Relaxed structures: amorphous Al67Lu33 oxide

A learned potential made each cell by melting and quenching, and DFT then relaxed it at 0 K.

A cell of the glass, with its volume free (Al27Lu13O60), relaxed in r2SCAN+rVV10:
100
Lattice="10.6261 0 0 0 10.6261 0 0 0 10.6261" pbc="T T T"
O 0.417 10.221 0.074
O 2.454 8.761 0.237
O 4.161 2.759 0.32
Al 1.085 3.533 0.269
Al 5.885 2.246 0.352
Al 8.832 3.013 0.574
O 5.722 5.51 0.557
O 7.909 7.021 0.566
O 6.23 0.559 0.703
Al 4.044 9.446 0.651
O 0.898 5.2 0.802
Al 0.834 8.519 0.791
O 9.224 1.463 1.306
O 1.42 2.146 1.307
Al 7.9 0.169 1.359
Al 0.259 0.812 1.413
O 8.619 4.503 1.534
O 3.137 6.173 1.518
Al 6.809 4.692 1.693
O 6.199 3.058 1.996
Al 8.03 7.984 2.001
O 9.006 9.437 1.971
O 4.153 10.267 2.205
Al 1.469 5.997 2.322
O 0.752 7.642 2.274
Lu 3.552 2.112 2.39
O 6.47 8.495 2.609
O 0.685 0.011 2.953
O 7.116 0.437 2.986
Al 3.966 5.862 3.009
O 3.982 4.12 3.06
Al 5.659 10.05 3.112
O 0.511 4.812 3.298
O 6.748 5.418 3.326
O 8.752 7.138 3.396
Lu 10.218 8.779 3.702
Lu 9.091 4.947 3.758
O 2.443 6.219 3.997
O 4.725 6.971 4.12
O 4.723 1.67 4.218
Lu 5.923 3.503 4.195
O 2.121 2.197 4.265
Al 0.795 1.03 4.385
O 8.052 3.244 4.494
Lu 6.748 7.472 4.563
O 9.79 1.417 4.799
O 5.73 9.706 4.912
Lu 7.698 0.568 4.966
Lu 1.674 4.42 5.05
O 8.543 9.287 5.113
Al 3.394 7.018 5.358
Al 3.508 2.122 5.529
O 4.139 3.83 5.694
O 0.245 8.204 5.738
O 3.136 8.786 5.713
O 10.198 4.259 5.824
O 1.187 0.165 5.928
Al 9.158 2.723 5.88
Al 4.514 9.896 6.189
O 8.134 7.085 6.397
Al 1.547 9.14 6.422
O 2.242 6.134 6.544
Al 9.258 8.447 6.496
O 7.605 1.944 6.619
O 4.759 6.629 6.595
O 3.951 0.859 6.692
O 6.592 4.76 6.665
O 2.013 2.763 6.811
Al 4.824 4.866 6.919
Al 0.943 1.371 7.226
O 10.045 2.168 7.415
Al 7.554 5.964 7.565
O 5.196 9.152 7.651
Lu 0.268 4.084 8.009
O 9.482 9.311 7.952
Al 4.894 7.499 8.134
O 1.833 8.7 8.125
Lu 6.961 3.16 8.211
Al 1.962 6.86 8.157
O 4.742 4.083 8.473
O 8.612 4.968 8.531
O 1.674 0.767 8.652
O 0.562 6.053 8.732
O 6.449 6.822 8.729
Lu 3.552 2.05 8.798
O 5.7 1.657 9.019
O 3.54 6.725 8.989
Lu 6.157 10.27 9.348
O 2.104 3.675 9.479
Al 2.164 9.928 9.456
Al 9.611 9.42 9.66
O 3.805 10.573 9.877
O 10.138 3.441 10.116
O 8.138 10.097 10.24
O 7.354 3.042 10.329
Lu 9.688 5.847 10.35
O 10.248 7.919 10.337
Lu 3.726 4.981 10.362
Al 6.322 7.006 10.503
O 5.345 8.463 10.53

A cell of the glass, with its volume free (Al27Lu13O60), relaxed in r2SCAN+rVV10:
100
Lattice="10.6343 0 0 0 10.6343 0 0 0 10.6343" pbc="T T T"
Lu 6.316 7.479 0.002
O 2.888 6.362 0.183
O 3.999 2.512 0.444
O 1.047 3.017 0.381
O 6.994 2.605 0.46
O 0.656 8.025 0.491
O 8.732 4.559 0.569
Al 10.627 9.651 0.58
Al 10.423 4.159 0.949
O 5.334 10.597 1.014
O 1.089 0.333 1.087
Lu 2.77 3.984 1.39
Lu 3.226 0.746 1.498
Al 7.269 4.171 1.453
O 0.802 5.502 1.505
O 4.776 7.972 1.514
O 6.831 5.866 1.553
Al 6.32 1.365 1.674
Al 3.478 6.895 1.769
O 9.723 9.262 2.025
Al 0.657 1.734 2.141
O 9.954 2.904 2.097
O 7.097 8.428 2.33
O 7.756 0.682 2.442
O 4.103 5.377 2.455
Lu 0.241 7.455 2.598
Al 5.252 9.287 2.575
O 2.266 2.32 2.712
Al 8.259 9.689 2.78
Al 7.448 6.749 2.916
O 2.338 7.347 2.929
O 7.186 3.437 3.019
O 3.627 9.975 2.993
O 5.255 1.64 3.116
O 9.103 6.361 3.442
O 0.136 1.096 3.782
Lu 8.907 2.19 3.759
Al 4.75 5.659 4.066
Al 6.049 2.756 4.264
O 6.446 6.295 4.286
O 0.82 8.622 4.339
O 5.765 9.568 4.314
O 8.514 9.509 4.534
O 5.005 4.07 4.702
Al 2.133 7.462 4.715
Lu 4.046 0.325 4.834
Al 9.875 5.475 4.813
O 10.017 3.712 4.879
O 0.899 6.044 4.997
O 3.82 6.756 5.052
Lu 10.494 10.149 5.256
O 7.49 2.342 5.421
Al 7.033 9.258 5.481
Lu 1.222 2.586 5.588
O 5.173 1.923 5.965
Al 7.08 6.13 5.958
O 2.215 0.725 6.079
O 2.875 3.8 6.192
O 8.714 5.563 6.153
Al 4.598 3.669 6.427
O 10.135 1.449 6.522
O 6.788 7.793 6.51
O 2.216 7.93 6.49
Al 6.712 1.359 6.746
O 4.275 9.976 6.735
O 6.073 4.971 6.822
O 7.254 10.344 6.829
Lu 1.873 5.59 6.95
Lu 9.067 3.343 6.959
Lu 4.463 7.895 7.05
O 10.285 9.24 7.274
O 0.509 3.931 7.446
Al 3.07 0.257 7.698
O 3.761 6.045 7.814
Al 1.179 8.462 7.8
O 7.42 2.021 8.167
O 4.85 3.316 8.245
Lu 0.194 0.652 8.434
Al 6.105 4.537 8.516
Lu 8.353 9.018 8.452
O 1.904 9.868 8.532
O 2.043 1.911 8.626
O 1.141 6.951 8.656
O 7.863 4.347 8.836
O 4.268 0.708 9.061
O 9.816 2.511 9.222
Al 0.952 3.437 9.194
O 4.766 8.408 9.236
Al 3.657 2.497 9.328
O 2.689 4.197 9.488
Al 3.745 5.639 9.46
O 8.242 7.083 9.495
Al 8.096 2.647 9.645
Al 8.904 5.51 9.702
O 10.631 5.083 9.815
O 5.48 5.53 9.818
Al 5.265 10.045 9.781
O 9.717 10.089 9.794
O 6.936 9.562 9.875
Al 1.094 6.501 10.394

A cell of the glass, with its volume free (Al27Lu13O60), relaxed in r2SCAN+rVV10:
100
Lattice="10.5731 0 0 0 10.5731 0 0 0 10.5731" pbc="T T T"
O 2.634 8.713 0.044
O 10.468 8.689 0.379
Lu 10.171 2.537 0.478
O 7.432 3.858 0.588
O 8.679 6.809 0.672
O 0.963 0.628 0.798
O 4.113 4.176 0.762
Lu 0.371 6.551 0.805
O 8.989 0.64 0.982
O 2.652 6.192 0.985
Al 7.443 10.416 1
Al 2.407 1.525 1.135
O 1.591 3.1 1.087
O 6.132 0.988 1.195
Lu 6.608 7.577 1.318
Al 10.329 10.1 1.391
Al 3.36 8.007 1.544
O 4.599 9.41 1.454
Al 2.567 4.393 1.826
Al 4.887 0.362 2.306
Al 7.604 3.992 2.362
O 4.755 7.11 2.361
O 7.526 9.272 2.371
O 9.301 3.508 2.529
O 3.247 1.02 2.628
O 1.067 5.284 2.636
O 7.417 5.762 2.601
O 2.223 8.044 2.98
O 10.228 9.322 2.971
O 3.14 3.549 3.262
O 6.456 3.268 3.424
Al 1.799 6.465 3.731
Al 8.644 9.368 3.73
O 5.661 0.384 3.838
O 1.058 0.924 4.033
Al 2.507 2.082 4.106
Al 4.527 7.173 4.077
Al 7.487 6.264 4.236
Lu 10.237 4.376 4.277
O 3.295 6.007 4.423
O 8.733 0.364 4.52
Lu 1.245 9.313 4.511
Lu 4.663 4.18 4.653
O 0.403 6.706 4.716
O 8.034 7.943 4.7
Lu 7.05 1.763 4.842
O 5.867 6.25 4.839
O 4.71 8.72 4.85
Al 10.207 1.318 4.954
Al 4.491 0.021 5.138
O 3.915 1.807 5.198
O 1.313 3.234 5.178
O 8.683 5.567 5.268
O 9.255 2.705 5.46
Al 9.644 7.2 5.756
O 10.061 8.99 5.793
O 2.865 10.124 5.805
O 6.163 3.203 6.134
Lu 6.318 8.32 6.177
O 5.82 0.125 6.379
O 3.642 4.217 6.54
O 0.076 0.859 6.662
Al 2.003 3.704 6.745
O 2.125 7.697 6.893
Al 9.438 10.041 7.117
Al 2.939 9.154 7.234
O 8.269 1.007 7.386
Al 9.445 2.309 7.376
Lu 4.54 2.389 7.37
O 6.003 6.688 7.421
O 9.635 6.83 7.448
Lu 6.905 4.741 7.46
O 0.974 4.917 7.591
O 7.772 9.204 7.568
O 2.345 2.251 7.707
Al 6.819 0.173 7.846
O 8.886 3.883 7.778
Al 1.834 6.423 8.015
Al 1.175 1.039 8.14
O 4.497 8.781 8.053
Al 9.838 5.257 8.316
O 2.169 10.143 8.547
Al 4.812 7.101 8.561
O 10.263 9.576 8.602
O 5.532 3.796 8.753
O 3.39 6.056 8.797
O 5.704 0.968 8.905
O 10.455 2 8.905
O 8.02 5.887 8.999
O 0.853 7.097 9.329
Lu 8.772 8.049 9.272
Al 1.115 8.932 9.619
Lu 4.326 10.058 9.961
O 10.068 4.764 10.195
O 5.255 6.857 10.265
O 7.102 9.202 10.309
O 3.66 1.404 10.524
Lu 5.502 2.715 10.546
Al 8.355 5.22 10.539
Al 3.937 5.656 10.453

A cell of the glass, with its volume free (Al26Lu14O60), relaxed in r2SCAN+rVV10:
100
Lattice="10.6353 0 0 0 10.6353 0 0 0 10.6353" pbc="T T T"
O 0.806 1.794 0.048
O 3.569 6.352 0.191
Al 4.663 2.122 0.304
O 1.027 9.796 0.322
Al 7.141 3.419 0.412
O 3.469 3.442 0.595
Lu 9.62 8.536 0.557
O 4.747 0.437 0.758
Al 2.648 5.053 0.867
O 4.957 8.509 0.931
O 7.718 7.736 1.029
Lu 10.206 3.518 1.051
O 6.598 4.954 1.071
O 9.472 0.045 1.153
Al 0.622 0.548 1.522
O 8.109 2.582 1.755
O 5.508 2.587 1.865
O 2.326 7.92 2.076
Al 8.33 0.862 2.208
O 9.321 5.003 2.16
O 6.813 0.036 2.321
Al 3.984 8.228 2.43
O 0.221 2.088 2.506
Al 3.884 3.285 2.528
Al 5.13 0.762 2.61
O 2.39 4.498 2.571
O 10.269 7.897 2.585
Lu 6.676 8.563 2.626
O 3.403 1.625 2.811
Lu 7.299 4.357 3.029
O 1.265 10.327 2.951
Al 9.629 6.368 3.15
O 5.045 7.013 3.172
Al 1.136 8.607 3.22
O 4.422 9.718 3.28
O 9.078 0.599 3.824
O 4.761 4.238 3.801
O 8.028 6.259 3.938
Al 10.37 1.783 4.142
Al 1.741 4.94 4.159
O 0.236 5.859 4.284
Lu 2.864 0.321 4.426
O 5.427 1.278 4.444
O 7.853 8.795 4.385
Al 4.693 5.906 4.576
O 2.928 6.096 4.758
O 9.384 3.084 4.881
O 1.628 8.522 4.945
O 6.763 3.704 5.138
Al 8.491 10.226 5.149
O 0.939 1.207 5.237
Al 4.965 3.036 5.336
Al 7.613 7.326 5.297
O 3.365 2.281 5.539
O 1.302 3.929 5.544
O 5.943 6.788 5.67
Al 7.963 2.628 5.82
Al 2.119 7.152 5.904
Al 5.713 0.474 5.999
O 7.673 0.933 6.025
Lu 10.066 4.905 6.145
Al 1.794 2.384 6.198
O 4.641 4.664 6.323
O 6.476 9.545 6.486
O 9.375 9.569 6.479
O 8.48 6.53 6.631
O 4.03 10.431 6.622
O 5.654 2.125 6.901
Lu 6.707 5.163 6.993
O 0.848 6.414 6.998
O 3.37 7.171 7.143
O 8.291 3.684 7.23
Lu 10.564 8.291 7.615
Lu 5.071 8.422 7.553
Al 3.925 5.57 7.671
O 1.725 1.574 7.817
Al 2.99 0.09 8.062
O 1.527 9.624 8.122
Lu 7.892 10.229 8.077
O 0.041 4.113 8.264
O 9.156 1.404 8.5
O 2.609 4.82 8.465
O 5.441 6.002 8.517
Al 5.486 1.834 8.57
Al 9.216 3.134 8.611
Al 1.008 5.562 8.86
O 6.199 0.368 9.112
Lu 0.205 0.326 9.223
O 3.831 1.619 9.176
O 9.427 9.243 9.172
O 3.837 9.494 9.186
O 6.315 8.513 9.304
Lu 2.128 2.962 9.452
O 0.646 7.167 9.572
O 5.942 2.907 9.867
O 8.634 3.703 10.122
Al 5.312 9.806 10.237
Lu 2.397 8.262 10.384
O 1.145 4.726 10.611
Lu 5.869 6.706 10.621

A cell of the glass, with its volume free (Al27Lu13O60), relaxed in r2SCAN+rVV10:
100
Lattice="10.5206 0 0 0 10.5206 0 0 0 10.5206" pbc="T T T"
O 6.273 0.804 0.024
O 2.154 3.341 0.033
O 3.257 0.491 0.246
Al 7.795 10.502 0.413
Lu 5.444 4.769 0.453
O 5.388 7.093 0.545
Al 1.836 9.799 0.539
O 2.825 8.33 0.593
Al 9.458 7.895 0.834
O 7.898 8.757 0.795
O 4.466 2.615 0.989
O 1.217 5.766 1.065
Al 0.951 2.62 1.183
O 7.166 3.633 1.192
Al 4.769 0.72 1.28
Al 6.316 8.232 1.444
O 0.319 8.839 1.362
O 10.051 3.756 1.465
O 8.6 0.966 1.612
O 1.094 0.741 1.892
O 5.53 9.736 1.917
O 9.265 6.596 2.044
Lu 3.064 6.662 2
O 4.261 4.895 2.324
Al 0.125 5.415 2.344
Al 3.785 3.102 2.621
Al 9.92 0.546 2.681
O 1.924 3.087 2.739
O 3.865 1.11 2.859
Lu 8.348 3.344 2.976
O 6.825 7.68 3.024
Al 0.658 8.496 3.08
Al 2.302 0.546 3.343
O 1.211 6.845 3.398
Al 8.115 6.619 3.482
O 2.196 9.304 3.515
O 7.356 5.054 3.678
O 4.259 7.336 3.707
O 10.024 9.656 3.749
O 9.838 1.929 3.762
O 10.28 4.458 3.784
O 4.658 3.32 4.14
Lu 5.547 9.162 4.091
Al 0.819 2.881 4.221
Lu 5.296 5.413 4.433
O 1.507 1.23 4.726
O 5.975 0.809 4.847
O 9.108 7.034 4.842
Lu 2.741 7.834 5.172
Al 5.058 2.211 5.396
O 7.209 8.993 5.504
Lu 10.308 5.351 5.713
O 1.309 3.627 5.785
Lu 10.506 10.454 5.77
O 4.428 8.934 6
Al 6.975 0.089 6.11
O 3.927 6.036 6.089
O 6.714 6.349 6.05
O 8.518 0.839 6.157
O 3.659 1.75 6.341
Al 8.138 7.608 6.292
O 8.96 3.725 6.357
O 1.362 6.637 6.401
O 5.797 3.484 6.473
O 1.835 9.471 6.619
Al 2.22 2.609 6.931
Al 8.956 2.186 7.128
O 9.668 8.878 7.137
Al 2.623 5.749 7.278
O 9.138 6.277 7.302
O 0.101 1.578 7.412
Lu 7.439 4.802 7.448
Lu 5.301 7.433 7.384
O 5.98 0.405 7.526
Lu 3.772 10.339 7.535
Al 4.745 3.836 7.839
O 2.997 4.086 7.766
O 7.317 8.018 7.972
Lu 1.05 8.141 8.074
O 3.067 7.14 8.309
O 2.375 1.597 8.514
O 7.744 2.44 8.459
O 5.583 5.167 8.641
Al 8.648 8.896 8.604
O 0.912 5.568 8.815
Al 6.324 1.421 8.876
Al 9.725 5.971 8.915
O 4.643 8.895 8.943
Al 0.731 1.023 8.961
O 4.86 2.482 8.985
O 1.109 9.889 9.43
O 8.576 10.439 9.372
O 8.557 4.871 9.454
O 9.678 7.637 9.606
Al 3.931 7.583 9.927
Al 3.38 2.147 10.013
Al 1.927 5.046 10.174
O 0.061 1.914 10.271
Lu 8.683 3.013 10.405
O 3.483 5.784 10.375

A cell of the glass, with its volume free (Al27Lu13O60), relaxed in r2SCAN+rVV10:
100
Lattice="10.5433 0 0 0 10.5433 0 0 0 10.5433" pbc="T T T"
O 1.781 6.266 0.044
Al 0.676 1.689 0.095
Lu 6.161 7.92 0.22
Al 8.701 4.94 0.387
O 7.563 6.263 0.367
O 6.856 1.166 0.518
O 10.226 7.985 0.467
O 3.82 4.807 0.564
O 2.572 8.958 0.663
O 9.637 1.332 0.807
Al 8.145 2.271 0.943
Al 5.447 0.191 1.105
Lu 5.925 4.944 1.084
Lu 3.443 2.903 1.408
O 1.668 1.481 1.58
Lu 8.841 9.689 1.582
O 9.897 5.313 1.684
O 5.222 6.829 1.829
Al 2.258 10.246 1.775
O 8.061 3.765 1.902
Al 10.171 7.004 1.921
O 4.074 0.772 2.018
O 6.287 9.415 1.961
Lu 3.018 6.273 2.13
O 5.241 3.488 2.545
O 0.43 9.892 2.458
O 8.735 7.794 2.609
O 2.546 4.343 2.822
O 1.11 7.239 2.816
O 8.411 0.823 3.011
Lu 0.028 1.43 3.154
Al 9.241 4.333 3.183
O 2.762 9.547 3.328
O 0.221 3.528 3.562
Lu 5.471 8.255 3.676
Al 1.161 8.754 3.796
O 3.885 6.92 4.054
Lu 3.628 0.745 4.249
Al 5.304 3.479 4.308
O 8.773 5.647 4.332
Al 8.745 7.429 4.315
Al 7.574 1.529 4.369
Al 1.757 4.053 4.369
O 8.368 3.08 4.457
O 5.833 1.765 4.625
O 1.455 1.052 4.683
O 10.028 8.596 4.728
O 3.627 3.123 4.909
O 7.219 7.931 5.067
O 4.951 9.879 5.079
O 6.259 4.727 5.153
O 1.843 5.612 5.38
Al 2.951 7.01 5.498
O 1.826 8.34 5.48
Al 8.097 4.387 5.622
O 7.653 0.474 5.818
O 1.37 3.336 6.037
Al 5.897 0.298 6.229
Al 0.236 8.579 6.347
Al 1.047 1.484 6.371
Al 3.055 3.247 6.618
O 9.616 4.572 6.581
Al 0.614 5.406 6.697
Al 7.411 8.382 6.761
O 4.125 7.127 6.86
O 0.731 10.233 6.914
O 9.933 1.757 6.976
O 10.386 6.995 6.992
Al 8.833 0.422 7.159
Lu 5.902 5.561 7.159
O 2.61 1.678 7.332
O 7.339 3.802 7.255
O 8.934 9.184 7.271
O 6.068 9.347 7.389
O 5.206 1.324 7.47
O 4.224 4.155 7.5
O 7.424 6.972 7.769
Al 4.527 8.529 7.963
O 1.6 5.091 8.181
O 3.362 9.834 8.165
Lu 9.254 3.354 8.251
Al 1.606 9.916 8.392
Al 3.782 1.014 8.527
O 7.868 1.095 8.507
Lu 6.053 2.886 8.787
O 0.96 8.376 8.822
Lu 9.276 7.528 8.92
Lu 3.618 5.574 9.148
O 4.636 7.454 9.339
O 5.724 4.904 9.362
O 9.688 5.403 9.472
O 1.379 0.59 9.561
Al 7.044 10.538 9.566
Al 0.83 5.008 9.762
O 4.199 2.083 9.887
O 5.413 10.007 10.007
O 0.599 3.315 10.069
O 7.994 3.418 10.081
O 7.998 9.163 10.091
Al 1.373 7.997 10.464
